Relaxed point defects in HfZr3C4 (Pm-3m)

Each is one defect in a periodic cell, named by the atoms that it adds and removes. Nearby atoms may have rearranged, and its site needn't be the most stable one. Unless it was free, the lattice is the bulk crystal's, which may come from another functional.

Ge in place of one Hf atom (C32GeHf7Zr24), relaxed in r2SCAN:
64
Lattice="9.3877 0 0 0 9.3877 0 0 0 9.3877" pbc="T T T"
C 2.309 0.014 0.013
C 6.978 0.005 0.005
C 0.015 2.307 0.013
Zr 7.039 2.327 0.001
Zr 2.363 2.361 0.003
C 0.007 6.976 0.004
Zr 2.329 7.038 0.001
Ge 0.17 0.169 0.168
C 0.015 0.013 2.306
C 4.691 0 2.348
Zr 7.039 0.002 2.326
C 7.046 2.343 2.342
Zr 4.697 2.35 2.35
C 0.001 4.69 2.348
Zr 2.352 4.696 2.35
C 4.698 4.697 2.347
Zr 7.043 4.694 2.345
Zr 0.003 7.038 2.326
C 2.345 7.045 2.342
Zr 4.696 7.041 2.344
C 7.05 7.049 2.336
Zr 2.363 0.003 2.36
Zr 0.005 2.361 2.36
C 2.353 2.351 2.35
C 2.35 0 4.689
C 7.042 -0.001 4.685
C 0.001 2.349 4.689
C 4.698 2.348 4.696
Zr 7.043 2.345 4.693
Zr 2.352 2.35 4.695
Hf 0.001 4.7 4.699
C 2.35 4.697 4.696
Hf 4.699 4.697 4.697
C 7.044 4.696 4.695
C 0.001 7.04 4.685
Zr 2.347 7.041 4.693
C 4.697 7.043 4.695
Zr 7.046 7.045 4.691
Hf 0 9.386 4.685
Hf 4.701 9.386 4.699
C 0.007 0.005 6.975
Zr 2.329 0.002 7.037
C 4.688 -0.001 7.04
Zr 0.003 2.327 7.037
C 2.345 2.343 7.044
Zr 4.696 2.345 7.04
C 7.051 2.336 7.048
C 0.001 4.686 7.04
Zr 2.347 4.694 7.04
C 4.697 4.696 7.042
Zr 7.047 4.692 7.044
C 2.338 7.049 7.048
Zr 4.694 7.045 7.044
Zr 7.059 -0.001 7.057
Zr 0.001 7.058 7.057
C 7.053 7.051 7.05
C 4.691 2.349 9.387
Hf 0 4.685 9.385
C 2.35 4.69 9.386
Hf 4.701 4.699 9.385
C 7.042 4.686 9.386
C 4.688 7.041 9.386
Zr 7.059 7.058 9.386
Hf 4.686 9.386 9.385

Ge in place of one Zr atom (C32GeHf8Zr23), relaxed in r2SCAN:
64
Lattice="9.3877 0 0 0 9.3877 0 0 0 9.3877" pbc="T T T"
Hf 0.002 0.017 0.017
C 2.34 0.008 0.007
Hf 4.695 0.005 0.004
C 7.053 0.011 0.01
Zr 2.332 2.349 0.001
C 4.69 2.347 0.001
Zr 7.058 2.348 0.019
Hf 0.003 4.676 0.002
C 2.344 4.69 0.004
Hf 4.696 4.692 0.001
C 7.051 4.685 0.008
C 0.001 7.037 0.003
Zr 2.347 7.042 0.001
C 4.697 7.043 0.002
Zr 7.047 7.041 0.004
Zr 2.332 0.002 2.348
C 4.69 0.002 2.346
Zr 7.058 0.02 2.347
Zr 4.687 2.347 2.346
Zr 2.354 4.699 2.349
C 4.692 4.696 2.346
Zr 7.044 4.674 2.348
Zr 0.001 7.036 2.346
C 2.348 7.039 2.347
Zr 4.701 7.046 2.346
C 7.046 7.037 2.346
C 2.304 2.356 2.356
C 7.006 2.352 2.352
C 0.012 4.642 2.355
C 0.008 9.377 2.352
Ge 0.142 2.455 2.455
C 0.012 2.355 4.641
Hf 0.003 0.002 4.676
C 2.345 0.005 4.689
Hf 4.696 0.002 4.691
C 7.051 0.008 4.685
Zr 2.354 2.349 4.698
C 4.692 2.347 4.695
Zr 7.044 2.348 4.673
Hf 0.004 4.697 4.696
C 2.349 4.695 4.694
Hf 4.697 4.696 4.695
C 7.048 4.689 4.688
C 0.002 7.038 4.693
Zr 2.35 7.042 4.695
C 4.698 7.043 4.694
Zr 7.045 7.041 4.691
C 0.001 0.004 7.036
Zr 2.347 0.002 7.041
C 4.697 0.003 7.042
Zr 7.047 0.005 7.04
Zr 0.001 2.346 7.035
C 2.348 2.347 7.038
Zr 4.701 2.347 7.045
C 7.046 2.347 7.036
C 0.002 4.693 7.037
Zr 2.35 4.696 7.041
C 4.698 4.695 7.042
Zr 7.045 4.692 7.041
Zr 0.001 7.045 7.044
C 2.349 7.043 7.042
Zr 4.699 7.044 7.043
C 7.046 7.043 7.042
C 0.008 2.353 9.376

Ge in place of one C atom (C31GeHf8Zr24), relaxed in r2SCAN:
64
Lattice="9.3877 0 0 0 9.3877 0 0 0 9.3877" pbc="T T T"
Ge 2.351 0.002 0.001
Hf 4.85 0.002 0.001
C 7.045 0.002 0.001
Hf 9.239 0.002 0.001
C 4.719 2.369 0.001
Zr 7.045 2.378 0.001
C 9.371 2.369 0.001
Zr 2.351 2.494 0.001
C 2.351 4.696 0.002
Hf 4.728 4.696 0.001
C 7.045 4.696 0.001
Hf 9.361 4.696 0.001
Zr 2.351 6.898 0.001
C 4.719 7.023 0.001
Zr 7.045 7.014 0.001
C 9.371 7.023 0.001
C 4.719 0.002 2.369
Zr 7.045 0.002 2.377
C 9.371 0.002 2.368
Zr -0.001 2.353 2.352
C 2.351 2.368 2.367
Zr 4.702 2.353 2.352
C 7.045 2.356 2.355
Zr 2.351 4.696 2.377
C 4.704 4.696 2.355
Zr 7.045 4.696 2.358
C 9.385 4.696 2.355
Zr -0.001 7.039 2.352
C 2.351 7.025 2.367
Zr 4.702 7.039 2.352
C 7.045 7.036 2.355
Zr 2.35 0.002 2.494
C 2.351 0.002 4.695
Hf 4.728 0.002 4.695
C 7.045 0.002 4.695
Hf 9.361 0.002 4.695
Zr 2.351 2.378 4.695
C 4.704 2.356 4.695
Zr 7.045 2.359 4.695
C 9.385 2.356 4.695
C 2.351 4.696 4.695
Hf 4.707 4.696 4.695
C 7.045 4.696 4.695
Hf 9.382 4.696 4.695
Zr 2.351 7.015 4.695
C 4.704 7.036 4.695
Zr 7.045 7.033 4.695
C 9.385 7.036 4.695
Zr 2.351 0.002 6.897
C 4.719 0.002 7.022
Zr 7.045 0.002 7.013
C 9.371 0.002 7.022
Zr -0.001 2.353 7.038
C 2.351 2.368 7.024
Zr 4.702 2.353 7.038
C 7.045 2.356 7.035
Zr 2.351 4.696 7.014
C 4.704 4.696 7.036
Zr 7.045 4.696 7.033
C 9.385 4.696 7.036
Zr -0.001 7.039 7.038
C 2.351 7.025 7.024
Zr 4.702 7.039 7.038
C 7.045 7.036 7.035
